Relaxed structures from a DFT study of Cl at the coincidence interface of Mo(110) with N-terminated WC-type TaN(0001)

They can include metastable forms and reference structures, such as a clean host or a free molecule. Learned potentials proposed many of the starting structures, and made any amorphous part.

A periodic cell (ClMo89N56Ta42), relaxed in r2SCAN with the first 43 atoms held:
188
Lattice="0 7.7175 0 -13.6428 0 0 0.6107 1.8029 22.695" pbc="T T T"
Ta -2.503 2.002 19.205
Ta -5.38 2.527 19.199
Ta -0.578 4.255 19.222
Ta -3.467 4.739 19.202
Ta -6.343 5.292 19.223
Ta -1.54 6.986 19.209
Ta -4.421 7.488 19.194
Ta -7.311 8.058 19.226
Ta 0.396 9.234 19.241
Ta -8.296 3.112 19.259
Ta -11.268 3.704 19.316
Ta -9.288 5.874 19.284
Ta -12.262 6.477 19.276
Ta -10.272 8.638 19.3
N -6.949 1.996 20.497
N -7.91 4.771 20.52
N -5.987 6.945 20.514
N -8.869 7.511 20.513
N -9.873 2.564 20.58
N -13.005 3.226 20.629
N -2.207 3.646 20.614
N -5.044 4.138 20.58
N -0.305 5.943 20.621
N -3.147 6.373 20.606
N -12.034 8.201 20.637
N -1.248 8.647 20.626
N -4.09 9.1 20.596
N -10.993 5.407 20.696
Mo -2.553 1.939 22.058
Mo -5.4 2.187 22.071
Mo -0.736 4.326 22.074
Mo -3.5 4.634 22.053
Mo -12.505 6.724 22.143
Mo -1.613 6.983 22.061
Mo -4.436 7.294 22.051
Mo 0.211 9.377 22.099
Mo -10.798 1.793 22.237
Mo -8.129 2.03 22.219
Mo -9.119 4.539 22.16
Mo -6.352 4.677 22.176
Mo -9.86 7.12 22.222
Mo -7.203 7.239 22.205
Mo -11.783 4.179 22.285
Mo -2.373 1.406 1.626
Mo -7.855 1.489 1.614
Mo -5.091 1.489 1.602
Mo -8.783 4.032 1.644
Mo -3.271 4.017 1.602
Mo -6.006 4.063 1.596
Mo -1.459 6.514 1.633
Mo -6.915 6.64 1.612
Mo -4.184 6.614 1.594
Mo -13.324 1.32 1.75
Mo -11.499 3.931 1.736
Mo -0.56 3.914 1.672
Mo -12.422 6.474 1.726
Mo -9.68 6.584 1.726
Mo -10.595 1.397 1.752
Mo -4.209 2.761 3.847
Mo -5.112 5.343 3.845
Mo -6.019 7.916 3.838
Mo -9.662 2.703 3.912
Mo -1.495 2.74 3.902
Mo -6.932 2.756 3.852
Mo -13.321 5.286 3.926
Mo -10.579 5.272 3.924
Mo -7.838 5.303 3.869
Mo -2.399 5.316 3.877
Mo -11.494 7.844 3.948
Mo -8.748 7.858 3.899
Mo -3.297 7.897 3.855
Mo -0.587 7.867 3.922
Mo -12.417 2.706 3.952
Mo -13.324 1.45 6.149
Mo -10.596 1.413 6.133
Mo -7.844 1.403 6.078
Mo -5.105 1.469 6.053
Mo -2.397 1.49 6.093
Mo -11.508 4 6.143
Mo -8.768 3.978 6.089
Mo -6.017 4.014 6.059
Mo -0.592 4.046 6.145
Mo -3.3 4.06 6.08
Mo -9.677 6.556 6.107
Mo -6.923 6.574 6.072
Mo -4.207 6.614 6.074
Mo -1.492 6.62 6.12
Mo -12.413 6.578 6.155
Mo -7.91 5.238 8.197
Mo -9.691 2.589 8.315
Mo -6.957 2.565 8.255
Mo -4.135 2.855 8.3
Mo -5.077 5.395 8.296
Mo -8.781 7.73 8.286
Mo -5.963 7.904 8.288
Mo -3.265 8.016 8.317
Mo -12.389 2.708 8.404
Mo -1.472 2.848 8.375
Mo -10.564 5.183 8.383
Mo -13.291 5.325 8.412
Mo -2.396 5.453 8.372
Mo -11.471 7.794 8.392
Mo -0.562 7.954 8.391
Cl -6.557 4.203 9.989
Mo -6.731 6.558 10.388
Mo -7.78 1.015 10.541
Mo -10.428 1.068 10.648
Mo -13.208 1.425 10.645
Mo -2.411 1.797 10.633
Mo -8.776 3.472 10.578
Mo -0.535 4.114 10.637
Mo -3.305 4.532 10.635
Mo -9.438 6.15 10.624
Mo -1.434 6.804 10.621
Mo -4.212 7.384 10.647
Mo -5.164 2.385 10.653
Mo -11.351 3.776 10.659
Mo -12.246 6.45 10.653
N -3.048 6.303 12.047
N -4.015 1.345 12.055
N -6.978 2.037 12.126
N -10.044 2.681 12.099
N -12.89 3.114 12.085
N -2.095 3.566 12.088
N -4.94 4.095 12.116
N -8.146 4.9 12.113
N -10.982 5.401 12.102
N -0.185 5.832 12.078
N -9.081 7.675 12.107
N -11.933 8.11 12.091
N -1.141 8.556 12.073
N -5.922 6.955 12.184
Ta -8.344 3.166 13.443
Ta -6.367 5.293 13.382
Ta -7.343 8.082 13.428
Ta -13.205 1.462 13.496
Ta -2.45 1.953 13.476
Ta -5.38 2.535 13.459
Ta -11.284 3.714 13.512
Ta -0.525 4.195 13.49
Ta -3.426 4.694 13.464
Ta -9.339 5.939 13.488
Ta -12.241 6.446 13.505
Ta -1.486 6.93 13.475
Ta -4.39 7.464 13.471
Ta -10.312 8.693 13.506
N -4.092 1.429 14.904
N -7.033 2.014 14.892
N -9.962 2.599 14.941
N -12.875 3.121 14.946
N -2.142 3.634 14.918
N -5.077 4.192 14.886
N -8.013 4.785 14.9
N -0.2 5.864 14.935
N -3.111 6.385 14.911
N -6.053 6.953 14.883
N -8.988 7.558 14.927
N -11.904 8.095 14.949
N -1.168 8.606 14.924
N -10.935 5.347 14.951
Ta -2.48 1.993 16.341
Ta -5.406 2.543 16.326
Ta -3.456 4.745 16.332
Ta -6.382 5.306 16.319
Ta -1.505 6.963 16.349
Ta -4.429 7.498 16.327
Ta -7.356 8.071 16.336
Ta -13.2 1.47 16.375
Ta -8.33 3.12 16.353
Ta -11.252 3.685 16.402
Ta -0.532 4.217 16.363
Ta -9.305 5.883 16.378
Ta -12.226 6.438 16.39
Ta -10.279 8.646 16.392
N -4.101 1.435 17.753
N -7.024 2.001 17.763
N -9.955 2.577 17.828
N -12.881 3.144 17.815
N -2.162 3.656 17.77
N -5.077 4.193 17.754
N -7.999 4.766 17.782
N -10.936 5.339 17.843
N -0.214 5.89 17.796
N -3.13 6.399 17.758
N -6.047 6.949 17.752
N -8.978 7.527 17.802
N -11.91 8.104 17.825
N -1.188 8.631 17.781

A slab (ClMo88N56Ta42), relaxed in r2SCAN with the first 43 atoms held:
187
Lattice="0 7.7175 0 -13.6428 0 0 0 0 34.03" pbc="T T F"
Ta -7.311 0.34 13.397
Ta -13.247 1.516 13.412
Ta -2.503 2.002 13.376
Ta -5.38 2.527 13.371
Ta -8.296 3.112 13.43
Ta -0.578 4.255 13.393
Ta -3.467 4.739 13.373
Ta -6.343 5.292 13.394
Ta -12.262 6.477 13.447
Ta -1.54 6.986 13.381
Ta -4.421 7.488 13.366
Ta -10.272 0.92 13.471
Ta -11.268 3.704 13.487
Ta -9.288 5.874 13.455
N -6.949 1.996 14.668
N -7.91 4.771 14.691
N -5.987 6.945 14.685
N -8.869 7.511 14.684
N -12.034 0.483 14.808
N -1.248 0.929 14.797
N -4.09 1.382 14.767
N -9.873 2.564 14.752
N -13.005 3.226 14.801
N -2.207 3.646 14.785
N -5.044 4.138 14.751
N -0.305 5.943 14.792
N -3.147 6.373 14.777
N -10.993 5.407 14.867
Mo -2.553 1.939 16.229
Mo -5.4 2.187 16.242
Mo -0.736 4.326 16.245
Mo -3.5 4.634 16.224
Mo -1.613 6.983 16.233
Mo -4.436 7.294 16.222
Mo -13.432 1.659 16.27
Mo -9.119 4.539 16.331
Mo -6.352 4.677 16.347
Mo -12.505 6.724 16.314
Mo -10.798 1.793 16.408
Mo -8.129 2.03 16.39
Mo -9.86 7.12 16.394
Mo -7.203 7.239 16.376
Mo -11.783 4.179 16.456
N -1.131 0.95 6.516
N -4.056 1.506 6.497
N -6.983 2.056 6.526
N -12.826 3.148 6.546
N -2.105 3.709 6.506
N -5.031 4.263 6.503
N -7.957 4.809 6.542
N -0.158 5.908 6.531
N -3.08 6.466 6.499
N -6.008 7.019 6.512
N -11.853 0.388 6.556
N -9.905 2.596 6.564
N -10.879 5.349 6.565
N -8.932 7.561 6.554
Ta -2.457 2.037 7.529
Ta -5.388 2.59 7.528
Ta -3.433 4.795 7.523
Ta -6.366 5.344 7.542
Ta -1.483 6.996 7.541
Ta -4.41 7.551 7.521
Ta -7.344 0.38 7.556
Ta -10.271 0.921 7.597
Ta -13.181 1.476 7.571
Ta -8.321 3.133 7.576
Ta -11.241 3.676 7.599
Ta -0.509 4.236 7.556
Ta -9.297 5.885 7.59
Ta -12.211 6.433 7.587
N -1.174 0.915 9.124
N -4.11 1.458 9.103
N -7.05 2.009 9.132
N -2.151 3.668 9.113
N -5.091 4.213 9.109
N -8.026 4.767 9.149
N -0.197 5.879 9.139
N -3.129 6.421 9.105
N -6.071 6.968 9.118
N -11.9 0.367 9.166
N -9.968 2.568 9.173
N -12.867 3.125 9.156
N -10.934 5.325 9.175
N -8.999 7.526 9.162
Ta -7.361 0.352 10.521
Ta -13.203 1.473 10.535
Ta -2.483 2.011 10.493
Ta -5.409 2.554 10.493
Ta -8.336 3.112 10.542
Ta -0.534 4.226 10.519
Ta -3.458 4.762 10.489
Ta -6.385 5.311 10.509
Ta -1.508 6.977 10.504
Ta -4.433 7.515 10.487
Ta -10.284 0.916 10.566
Ta -11.256 3.676 10.572
Ta -9.31 5.872 10.558
Ta -12.229 6.434 10.555
N -4.101 1.441 11.929
N -2.164 3.663 11.943
N -5.074 4.197 11.937
N -3.132 6.407 11.933
N -6.044 6.954 11.939
N -11.914 0.385 12.007
N -1.191 0.92 11.955
N -7.023 2.002 11.95
N -9.959 2.572 12.016
N -12.885 3.145 11.994
N -8.001 4.765 11.973
N -10.94 5.336 12.027
N -0.218 5.893 11.973
N -8.982 7.523 11.99
Mo -0.849 0.584 18.499
Mo -6.307 0.712 18.497
Mo -3.579 0.688 18.476
Mo -1.768 3.199 18.494
Mo -7.241 3.281 18.497
Mo -4.487 3.28 18.483
Mo -13.588 5.703 18.542
Mo -8.165 5.827 18.529
Mo -2.668 5.808 18.474
Mo -5.401 5.857 18.48
Mo -11.801 0.551 18.593
Mo -9.058 0.661 18.609
Mo -12.707 3.113 18.616
Mo -9.972 3.192 18.623
Mo -10.876 5.728 18.611
Mo -2.693 1.948 20.724
Mo -5.42 1.982 20.742
Mo -3.612 4.538 20.73
Mo -4.51 7.118 20.741
Mo -1.795 7.084 20.739
Mo -13.616 1.922 20.768
Mo -10.86 1.915 20.818
Mo -8.124 1.939 20.798
Mo -11.788 4.487 20.808
Mo -9.028 4.501 20.798
Mo -6.322 4.546 20.761
Mo -0.89 4.508 20.757
Mo -12.704 7.062 20.777
Mo -9.952 7.066 20.797
Mo -7.219 7.098 20.776
Mo -11.788 0.643 23
Mo -3.619 0.643 22.963
Mo -0.885 0.639 22.968
Mo -9.031 0.657 23.027
Mo -6.327 0.652 23.02
Mo -12.705 3.214 22.983
Mo -9.951 3.218 23.024
Mo -7.22 3.24 23.029
Mo -4.503 3.217 22.959
Mo -1.802 3.216 22.96
Mo -13.619 5.788 22.976
Mo -10.866 5.791 23
Mo -8.155 5.804 23.012
Mo -5.433 5.784 23.002
Mo -2.709 5.793 22.973
Mo -13.614 1.942 25.214
Mo -10.876 1.936 25.232
Mo -2.687 1.907 25.177
Mo -5.43 1.958 25.233
Mo -11.794 4.526 25.214
Mo -9.041 4.48 25.247
Mo -6.328 4.51 25.194
Mo -3.623 4.515 25.229
Mo -0.882 4.492 25.198
Mo -12.707 7.076 25.214
Mo -9.971 7.111 25.236
Mo -4.52 7.068 25.246
Mo -1.791 7.074 25.204
Mo -8.118 1.924 25.323
Mo -7.204 7.057 25.271
Mo -6.241 0.568 27.277
Mo -3.604 0.672 27.314
Mo -0.873 0.692 27.331
Mo -4.353 3.1 27.308
Mo -12.687 3.247 27.339
Mo -10.061 3.236 27.325
Mo -1.834 3.217 27.348
Mo -2.6 5.785 27.306
Mo -0.017 5.788 27.338
Mo -11.814 0.61 27.351
Mo -9.14 0.677 27.374
Mo -10.861 5.799 27.36
Mo -8.382 5.845 27.391
Cl -7.646 7.52 29.245

A slab (Mo89N56Ta42), relaxed in r2SCAN with the first 43 atoms held:
187
Lattice="0 7.7175 0 -13.6428 0 0 0 0 34.03" pbc="T T F"
Ta -7.311 0.34 13.397
Ta -13.247 1.516 13.412
Ta -2.503 2.002 13.376
Ta -5.38 2.527 13.371
Ta -8.296 3.112 13.43
Ta -0.578 4.255 13.393
Ta -3.467 4.739 13.373
Ta -6.343 5.292 13.394
Ta -12.262 6.477 13.447
Ta -1.54 6.986 13.381
Ta -4.421 7.488 13.366
Ta -10.272 0.92 13.471
Ta -11.268 3.704 13.487
Ta -9.288 5.874 13.455
N -6.949 1.996 14.668
N -7.91 4.771 14.691
N -5.987 6.945 14.685
N -8.869 7.511 14.684
N -12.034 0.483 14.808
N -1.248 0.929 14.797
N -4.09 1.382 14.767
N -9.873 2.564 14.752
N -13.005 3.226 14.801
N -2.207 3.646 14.785
N -5.044 4.138 14.751
N -0.305 5.943 14.792
N -3.147 6.373 14.777
N -10.993 5.407 14.867
Mo -2.553 1.939 16.229
Mo -5.4 2.187 16.242
Mo -0.736 4.326 16.245
Mo -3.5 4.634 16.224
Mo -1.613 6.983 16.233
Mo -4.436 7.294 16.222
Mo -13.432 1.659 16.27
Mo -9.119 4.539 16.331
Mo -6.352 4.677 16.347
Mo -12.505 6.724 16.314
Mo -10.798 1.793 16.408
Mo -8.129 2.03 16.39
Mo -9.86 7.12 16.394
Mo -7.203 7.239 16.376
Mo -11.783 4.179 16.456
N -1.128 0.95 6.517
N -4.053 1.507 6.498
N -6.98 2.057 6.526
N -12.823 3.148 6.547
N -2.102 3.709 6.507
N -5.028 4.264 6.503
N -7.954 4.81 6.543
N -0.155 5.907 6.531
N -3.077 6.467 6.499
N -6.005 7.019 6.512
N -11.851 0.389 6.557
N -9.902 2.596 6.564
N -10.876 5.35 6.565
N -8.929 7.561 6.554
Ta -2.456 2.037 7.529
Ta -5.387 2.59 7.528
Ta -3.432 4.795 7.524
Ta -6.365 5.345 7.542
Ta -1.482 6.996 7.541
Ta -4.409 7.552 7.521
Ta -7.343 0.38 7.556
Ta -10.27 0.921 7.597
Ta -13.18 1.476 7.572
Ta -8.32 3.134 7.576
Ta -11.241 3.676 7.6
Ta -0.509 4.237 7.557
Ta -9.296 5.886 7.591
Ta -12.21 6.434 7.588
N -1.174 0.915 9.124
N -4.11 1.458 9.104
N -7.051 2.01 9.132
N -2.151 3.669 9.113
N -5.091 4.213 9.109
N -8.026 4.767 9.15
N -0.198 5.879 9.139
N -3.13 6.421 9.106
N -6.072 6.968 9.118
N -11.9 0.367 9.166
N -9.968 2.568 9.173
N -12.867 3.125 9.156
N -10.935 5.325 9.175
N -8.999 7.526 9.162
Ta -7.361 0.352 10.521
Ta -13.203 1.473 10.536
Ta -2.483 2.011 10.494
Ta -5.409 2.554 10.493
Ta -8.336 3.112 10.542
Ta -0.534 4.226 10.519
Ta -3.458 4.762 10.489
Ta -6.385 5.311 10.509
Ta -1.508 6.977 10.504
Ta -4.433 7.515 10.487
Ta -10.284 0.916 10.566
Ta -11.256 3.676 10.572
Ta -9.31 5.872 10.559
Ta -12.229 6.434 10.555
N -4.101 1.441 11.929
N -2.164 3.663 11.944
N -5.074 4.197 11.937
N -3.132 6.407 11.933
N -6.044 6.954 11.939
N -11.914 0.385 12.007
N -1.191 0.92 11.956
N -7.022 2.002 11.95
N -9.959 2.572 12.016
N -12.886 3.145 11.994
N -8.001 4.765 11.974
N -10.94 5.336 12.027
N -0.218 5.893 11.973
N -8.982 7.523 11.99
Mo -0.849 0.585 18.501
Mo -6.308 0.713 18.497
Mo -3.579 0.688 18.475
Mo -1.768 3.2 18.494
Mo -7.242 3.28 18.497
Mo -4.485 3.281 18.48
Mo -13.589 5.704 18.544
Mo -8.166 5.825 18.528
Mo -2.667 5.808 18.476
Mo -5.402 5.857 18.479
Mo -11.801 0.553 18.597
Mo -9.058 0.659 18.607
Mo -12.71 3.114 18.617
Mo -9.973 3.192 18.622
Mo -10.878 5.728 18.61
Mo -5.417 1.982 20.745
Mo -2.692 1.952 20.727
Mo -3.607 4.543 20.723
Mo -4.505 7.121 20.738
Mo -1.792 7.088 20.741
Mo -13.616 1.923 20.772
Mo -10.868 1.91 20.81
Mo -8.134 1.941 20.799
Mo -11.79 4.484 20.811
Mo -9.033 4.502 20.8
Mo -6.315 4.545 20.758
Mo -0.89 4.51 20.761
Mo -12.705 7.058 20.781
Mo -9.953 7.065 20.799
Mo -7.22 7.101 20.774
Mo -11.786 0.649 23.005
Mo -3.613 0.637 22.965
Mo -0.885 0.643 22.971
Mo -9.037 0.66 23.025
Mo -6.322 0.656 22.998
Mo -12.7 3.218 22.994
Mo -9.95 3.227 23.038
Mo -7.22 3.238 23.015
Mo -4.502 3.213 22.971
Mo -1.803 3.218 22.967
Mo -13.62 5.789 22.982
Mo -10.872 5.799 23.006
Mo -8.147 5.8 22.993
Mo -5.426 5.788 22.985
Mo -2.711 5.792 22.977
Mo -13.613 1.947 25.214
Mo -10.884 1.936 25.249
Mo -2.684 1.91 25.191
Mo -5.411 1.977 25.201
Mo -11.795 4.531 25.229
Mo -9.039 4.461 25.224
Mo -6.323 4.514 25.187
Mo -3.622 4.531 25.229
Mo -0.88 4.498 25.206
Mo -12.711 7.083 25.225
Mo -9.977 7.079 25.236
Mo -7.217 7.059 25.213
Mo -1.79 7.079 25.217
Mo -8.106 1.953 25.299
Mo -4.511 7.086 25.254
Mo -6.365 0.658 27.306
Mo -3.606 0.664 27.342
Mo -0.882 0.692 27.342
Mo -4.383 3.09 27.301
Mo -1.836 3.222 27.341
Mo -10.071 3.276 27.346
Mo -8.168 5.844 27.323
Mo -2.606 5.788 27.313
Mo -0.01 5.783 27.348
Mo -11.867 0.636 27.383
Mo -9.178 0.71 27.411
Mo -12.679 3.236 27.353
Mo -10.853 5.835 27.353
Mo -7.633 7.465 29.056

A slab (ClMo89N56Ta42), relaxed in r2SCAN with the first 43 atoms held:
188
Lattice="0 7.7175 0 -13.6428 0 0 0 0 34.03" pbc="T T F"
Ta -7.311 0.34 13.397
Ta -13.247 1.516 13.412
Ta -2.503 2.002 13.376
Ta -5.38 2.527 13.371
Ta -8.296 3.112 13.43
Ta -0.578 4.255 13.393
Ta -3.467 4.739 13.373
Ta -6.343 5.292 13.394
Ta -12.262 6.477 13.447
Ta -1.54 6.986 13.381
Ta -4.421 7.488 13.366
Ta -10.272 0.92 13.471
Ta -11.268 3.704 13.487
Ta -9.288 5.874 13.455
N -6.949 1.996 14.668
N -7.91 4.771 14.691
N -5.987 6.945 14.685
N -8.869 7.511 14.684
N -12.034 0.483 14.808
N -1.248 0.929 14.797
N -4.09 1.382 14.767
N -9.873 2.564 14.752
N -13.005 3.226 14.801
N -2.207 3.646 14.785
N -5.044 4.138 14.751
N -0.305 5.943 14.792
N -3.147 6.373 14.777
N -10.993 5.407 14.867
Mo -2.553 1.939 16.229
Mo -5.4 2.187 16.242
Mo -0.736 4.326 16.245
Mo -3.5 4.634 16.224
Mo -1.613 6.983 16.233
Mo -4.436 7.294 16.222
Mo -13.432 1.659 16.27
Mo -9.119 4.539 16.331
Mo -6.352 4.677 16.347
Mo -12.505 6.724 16.314
Mo -10.798 1.793 16.408
Mo -8.129 2.03 16.39
Mo -9.86 7.12 16.394
Mo -7.203 7.239 16.376
Mo -11.783 4.179 16.456
N -1.125 0.949 6.517
N -4.049 1.506 6.497
N -6.976 2.057 6.525
N -12.82 3.147 6.547
N -2.099 3.708 6.506
N -5.025 4.264 6.503
N -7.951 4.81 6.542
N -0.151 5.907 6.531
N -3.073 6.466 6.499
N -6.001 7.019 6.511
N -11.847 0.388 6.557
N -9.899 2.596 6.564
N -10.873 5.35 6.565
N -8.925 7.562 6.554
Ta -2.456 2.037 7.529
Ta -5.386 2.59 7.528
Ta -3.431 4.795 7.523
Ta -6.364 5.345 7.542
Ta -1.481 6.996 7.541
Ta -4.408 7.552 7.521
Ta -7.343 0.38 7.556
Ta -10.27 0.921 7.597
Ta -13.18 1.476 7.572
Ta -8.32 3.133 7.576
Ta -11.24 3.676 7.6
Ta -0.508 4.236 7.557
Ta -9.296 5.885 7.591
Ta -12.21 6.433 7.588
N -1.174 0.915 9.124
N -4.11 1.458 9.104
N -7.051 2.009 9.132
N -2.152 3.669 9.113
N -5.092 4.213 9.109
N -8.027 4.767 9.15
N -0.198 5.879 9.139
N -3.13 6.421 9.105
N -6.072 6.968 9.118
N -11.9 0.367 9.166
N -9.969 2.568 9.173
N -12.868 3.125 9.156
N -10.935 5.325 9.175
N -9 7.525 9.162
Ta -7.361 0.352 10.521
Ta -13.203 1.473 10.535
Ta -2.483 2.011 10.493
Ta -5.409 2.554 10.493
Ta -8.336 3.112 10.542
Ta -0.534 4.226 10.519
Ta -3.458 4.762 10.489
Ta -6.385 5.311 10.509
Ta -1.508 6.977 10.504
Ta -4.433 7.515 10.487
Ta -10.284 0.916 10.566
Ta -11.256 3.676 10.572
Ta -9.31 5.872 10.559
Ta -12.229 6.434 10.555
N -4.101 1.441 11.929
N -2.164 3.663 11.944
N -5.073 4.197 11.937
N -3.132 6.407 11.933
N -6.044 6.954 11.939
N -11.914 0.385 12.007
N -1.191 0.92 11.955
N -7.022 2.002 11.95
N -9.959 2.572 12.016
N -12.885 3.145 11.994
N -8.001 4.765 11.974
N -10.94 5.336 12.027
N -0.218 5.893 11.973
N -8.982 7.523 11.99
Mo -0.848 0.583 18.503
Mo -6.307 0.709 18.496
Mo -3.576 0.687 18.474
Mo -1.767 3.198 18.493
Mo -7.241 3.278 18.494
Mo -4.483 3.278 18.484
Mo -13.588 5.703 18.542
Mo -8.165 5.824 18.525
Mo -2.665 5.806 18.476
Mo -5.4 5.854 18.478
Mo -11.803 0.55 18.595
Mo -9.063 0.656 18.605
Mo -12.71 3.112 18.62
Mo -9.973 3.19 18.625
Mo -10.879 5.726 18.61
Mo -2.694 1.944 20.739
Mo -5.416 1.978 20.737
Mo -3.605 4.536 20.73
Mo -4.503 7.117 20.733
Mo -1.788 7.082 20.742
Mo -13.616 1.918 20.774
Mo -10.867 1.909 20.817
Mo -8.124 1.941 20.794
Mo -11.792 4.483 20.812
Mo -9.035 4.494 20.79
Mo -6.32 4.542 20.755
Mo -0.891 4.506 20.765
Mo -12.706 7.058 20.785
Mo -9.952 7.062 20.798
Mo -7.221 7.096 20.77
Mo -11.791 0.634 23.01
Mo -6.317 0.644 22.997
Mo -0.89 0.645 22.988
Mo -9.041 0.652 23.019
Mo -3.616 0.651 22.972
Mo -12.705 3.21 23
Mo -9.96 3.21 23.02
Mo -7.227 3.213 23.012
Mo -4.511 3.221 22.976
Mo -1.795 3.216 22.971
Mo -13.62 5.785 22.988
Mo -10.871 5.784 23.006
Mo -8.139 5.788 23.011
Mo -5.426 5.783 22.981
Mo -2.709 5.796 22.984
Mo -13.613 1.934 25.232
Mo -10.876 1.921 25.25
Mo -2.709 1.934 25.231
Mo -11.788 4.507 25.224
Mo -6.313 4.492 25.246
Mo -3.596 4.525 25.194
Mo -0.879 4.499 25.227
Mo -12.705 7.067 25.232
Mo -9.963 7.067 25.234
Mo -7.248 7.054 25.204
Mo -4.525 7.088 25.243
Mo -1.79 7.091 25.219
Mo -8.122 1.915 25.255
Mo -5.436 1.945 25.254
Mo -9.028 4.466 25.251
Mo -9.036 0.561 27.328
Mo -10.055 3.206 27.337
Mo -1.825 3.23 27.347
Mo -13.607 5.751 27.35
Mo -8.15 5.812 27.312
Mo -5.419 5.837 27.312
Mo -2.693 5.816 27.334
Mo -11.81 0.602 27.355
Mo -6.373 0.609 27.393
Mo -3.561 0.617 27.396
Mo -0.885 0.683 27.355
Mo -12.657 3.196 27.362
Mo -4.43 3.267 27.393
Mo -10.882 5.771 27.352
Cl -5.02 1.64 29.248
